Relaxed point defects in Sc2GeTe4 (C2/m)

Each is one defect in a periodic cell, named by the atoms that it adds and removes. Nearby atoms may have rearranged, and its site needn't be the most stable one. Unless it was free, the lattice is the bulk crystal's, which may come from another functional.

Na in place of one Ge atom (Ge15NaSc32Te64, charge -1), relaxed in r2SCAN+rVV10:
112
Lattice="-12.2525 -8.2787 -6.4178 12.2525 -8.2787 6.4178 -6.3309 -8.2787 12.9549" pbc="T T T"
Sc -9.187 -8.278 -4.638
Te -8.122 -10.344 -2.919
Te -8.122 -6.214 -2.917
Sc -10.807 -10.337 -1.733
Te -5.577 -12.407 -0.156
Te -5.557 -8.277 -0.14
Na -0.002 -16.553 0.001
Ge 0.002 -12.47 0
Ge -7.713 -10.356 0.022
Ge -0.002 -4.088 -0.002
Te -2.214 -14.45 0.147
Te -2.215 -2.108 0.147
Te -9.868 -12.429 0.202
Te -2.155 -10.35 0.162
Te -9.865 -8.278 0.232
Te -2.156 -6.209 0.162
Sc -4.607 -14.473 1.803
Sc -12.31 -12.416 1.845
Sc 3.126 -12.418 1.784
Sc -4.595 -10.346 1.804
Sc 3.112 -8.278 1.779
Sc -4.595 -6.208 1.805
Sc 3.124 -4.138 1.781
Te 0.417 -8.284 2.947
Te 0.435 -16.561 2.999
Te -7.3 -14.493 2.982
Te 0.431 -12.432 2.954
Te -7.283 -10.35 2.979
Te 0.429 -4.129 2.952
Te -3.589 -16.556 3.512
Te -3.578 -12.413 3.523
Te 4.132 -10.343 3.503
Te -3.578 -8.277 3.524
Te 4.129 -6.212 3.503
Te -3.579 -4.139 3.524
Te -11.283 -14.487 3.553
Te -11.3 -10.344 3.556
Sc -6.273 -16.561 4.688
Sc -13.976 -14.48 4.731
Sc 1.445 -14.506 4.685
Sc -6.272 -12.421 4.689
Sc 1.437 -10.355 4.659
Sc -6.267 -8.283 4.693
Sc 1.436 -6.208 4.657
Te -1.012 -18.63 6.31
Te -8.708 -16.559 6.338
Te -1.013 -14.486 6.31
Te -8.713 -12.427 6.332
Te 6.675 -12.432 6.263
Te -1.007 -10.349 6.31
Te 6.714 -8.279 6.272
Te -1.006 -6.209 6.31
Ge 4.539 -14.481 6.441
Ge 4.549 -10.34 6.45
Ge -10.881 -18.617 6.503
Ge -3.161 -16.559 6.469
Ge -10.88 -14.499 6.503
Ge -3.165 -12.419 6.476
Ge -10.87 -10.357 6.512
Ge -3.169 -8.28 6.484
Ge 4.55 -6.221 6.45
Ge -3.165 -4.14 6.476
Te -5.324 -18.629 6.643
Te -5.324 -14.489 6.642
Te 2.382 -12.41 6.621
Te -5.318 -10.353 6.643
Te 2.377 -8.279 6.615
Te -5.319 -6.208 6.643
Te -13.046 -16.559 6.681
Te -13.006 -12.406 6.689
Sc 7.645 -10.359 8.221
Sc -7.767 -18.63 8.295
Sc -0.064 -16.555 8.261
Sc -7.768 -14.482 8.293
Sc -0.059 -12.417 8.264
Sc -7.776 -10.331 8.268
Sc -0.059 -8.277 8.265
Te -2.753 -20.699 9.429
Te -10.46 -18.625 9.45
Te -2.753 -16.561 9.429
Te -10.462 -14.495 9.45
Te 4.969 -14.495 9.398
Te -2.753 -12.425 9.429
Te 4.952 -10.35 9.399
Te -2.743 -8.283 9.441
Te -6.76 -20.709 10.001
Te -6.748 -16.554 10.005
Te 0.953 -14.488 9.974
Te -6.761 -12.405 9.999
Te 0.968 -10.344 9.972
Te -6.765 -8.276 9.955
Sc -1.736 -18.631 11.148
Sc -1.736 -14.492 11.149
Sc 5.979 -12.422 11.107
Sc -1.725 -10.364 11.15
Sc -9.455 -20.699 11.171
Sc -9.443 -16.56 11.174
Sc -9.456 -12.42 11.169
Te 3.534 -16.56 12.722
Te -4.116 -22.728 12.806
Te -4.175 -18.629 12.79
Te -4.175 -14.488 12.79
Te 3.538 -12.409 12.751
Te -4.12 -10.385 12.806
Ge 1.382 -14.481 12.932
Ge -6.33 -16.558 12.953
Te -0.774 -16.56 13.093
Te -0.755 -12.43 13.107
Sc 4.476 -14.501 14.686
Te 1.792 -18.623 15.871
Te 1.791 -14.493 15.872
Sc 2.856 -16.559 17.591
